Relaxed structures: Sc2BiO2

In Sc2BiO2, a fraction x of the Sc atoms was replaced by In. Every composition used one cell of 10 atoms with 4 of these sites, and the atoms and the lattice relaxed.

Sc2BiO2 (I4/mmm), relaxed in r2SCAN-L (VASP):
{"group": "I4/mmm", "cell": {"a": 3.663, "c": 12.77}, "sites": [["Bi", "2a", 0, 0, 0], ["O", "4d", 0, 0.5, 0.25], ["Sc", "4e", 0, 0, 0.3273]]}

Sc2BiO2 (I4/mmm), relaxed in r2SCAN+rVV10 (our DFT code):
{"group": "I4/mmm", "cell": {"a": 3.646, "c": 12.712}, "sites": [["Bi", "2a", 0, 0, 0], ["O", "4d", 0, 0.5, 0.25], ["Sc", "4e", 0, 0, 0.3274]]}

Sc2BiO2 (I4/mmm), relaxed in OFR2 (VASP):
{"group": "I4/mmm", "cell": {"a": 3.639, "c": 12.679}, "sites": [["Bi", "2a", 0, 0, 0], ["O", "4d", 0, 0.5, 0.25], ["Sc", "4e", 0, 0, 0.328]]}

Sc2BiO2 (I4/mmm), relaxed in LDA (CP2K):
{"group": "I4/mmm", "cell": {"a": 3.6, "c": 12.509}, "sites": [["Bi", "2a", 0, 0, 0], ["O", "4d", 0, 0.5, 0.25], ["Sc", "4e", 0, 0, 0.3279]]}

Sc3InBi2O4 (Amm2), unstable to distortion according to a learned potential, relaxed in r2SCAN+rVV10 (our DFT code):
{"group": "Amm2", "cell": {"a": 5.206, "b": 5.202, "c": 12.95}, "sites": [["Bi", "2a", 0, 0, 0.0028], ["Bi", "2b", 0.5, 0, 0.5032], ["In", "2a", 0, 0, 0.6539], ["O", "8f", 0.2527, 0.248, 0.2531], ["Sc", "2a", 0, 0, 0.3225], ["Sc", "2b", 0.5, 0, 0.1802], ["Sc", "2b", 0.5, 0, 0.8249]]}

Sc3InBi2O4 (Amm2), unstable to distortion according to a learned potential, relaxed in LDA (CP2K):
{"group": "Amm2", "cell": {"a": 5.15, "b": 5.144, "c": 12.807}, "sites": [["Bi", "2a", 0, 0, 0.0022], ["Bi", "2b", 0.5, 0, 0.5025], ["In", "2a", 0, 0, 0.6515], ["O", "8f", 0.2532, 0.2477, 0.2537], ["Sc", "2a", 0, 0, 0.3229], ["Sc", "2b", 0.5, 0, 0.1806], ["Sc", "2b", 0.5, 0, 0.8255]]}

ScInBiO2 (I4mm), relaxed in r2SCAN+rVV10 (our DFT code):
{"group": "I4mm", "cell": {"a": 3.715, "c": 13.028}, "sites": [["Bi", "2a", 0, 0, 0.9944], ["In", "2a", 0, 0, 0.3371], ["O", "4b", 0, 0.5, 0.245], ["Sc", "2a", 0, 0, 0.6786]]}

ScInBiO2 (started in I4mm), relaxed in OFR2 (VASP):
{"group": "Fmm2", "cell": {"a": 5.252, "b": 5.253, "c": 13.011}, "sites": [["Bi", "4a", 0, 0, 0.0054], ["In", "4a", 0, 0, 0.6622], ["O", "8b", 0.25, 0.25, 0.2552], ["Sc", "4a", 0, 0, 0.322]]}

ScIn3Bi2O4 (Amm2), unstable to distortion according to a learned potential, relaxed in r2SCAN+rVV10 (our DFT code):
{"group": "Amm2", "cell": {"a": 5.286, "b": 5.292, "c": 13.211}, "sites": [["Bi", "2a", 0, 0, 0.9968], ["Bi", "2b", 0.5, 0, 0.4964], ["In", "2a", 0, 0, 0.3333], ["In", "2b", 0.5, 0, 0.166], ["In", "2b", 0.5, 0, 0.8337], ["O", "8f", 0.2468, 0.2469, 0.748], ["Sc", "2a", 0, 0, 0.6818]]}

ScIn3Bi2O4 (Amm2), unstable to distortion according to a learned potential, relaxed in LDA (CP2K):
{"group": "Amm2", "cell": {"a": 5.252, "b": 5.258, "c": 13.059}, "sites": [["Bi", "2a", 0, 0, 0.9972], ["Bi", "2b", 0.5, 0, 0.4969], ["In", "2a", 0, 0, 0.3349], ["In", "2b", 0.5, 0, 0.1641], ["In", "2b", 0.5, 0, 0.8354], ["O", "8f", 0.2462, 0.2462, 0.7475], ["Sc", "2a", 0, 0, 0.6813]]}

In2BiO2 (Fmmm), relaxed in r2SCAN+rVV10 (our DFT code):
{"group": "Fmmm", "cell": {"a": 5.348, "b": 5.35, "c": 13.091}, "sites": [["Bi", "4a", 0, 0, 0], ["In", "8i", 0, 0, 0.3309], ["O", "8f", 0.25, 0.25, 0.25]]}

In2BiO2 (Fmmm), relaxed in OFR2 (VASP):
{"group": "Fmmm", "cell": {"a": 5.358, "b": 5.36, "c": 13.065}, "sites": [["Bi", "4a", 0, 0, 0], ["In", "8i", 0, 0, 0.3316], ["O", "8f", 0.25, 0.25, 0.25]]}
